Relaxed crystal structures

LuNi2O4 (Fd-3m), relaxed in r2SCAN:
{"group": "Fd-3m", "origin": 2, "cell": {"a": 8.557}, "sites": [["Lu", "8a", 0.125, 0.125, 0.125], ["Ni", "16d", 0.5, 0.5, 0.5], ["O", "32e", 0.2652, 0.2652, 0.2652]]}

MgFe2O4 (P4122), relaxed in r2SCAN:
{"group": "P4_122", "cell": {"a": 5.903, "c": 8.344}, "sites": [["Mg", "4a", 0, 0.2499, 0], ["Fe", "4b", 0.5, 0.245, 0], ["Fe", "4c", 0.2494, 0.2494, 0.375], ["O", "8d", 0.0149, 0.2574, 0.7517], ["O", "8d", 0.2566, 0.4914, 0.9912]]}
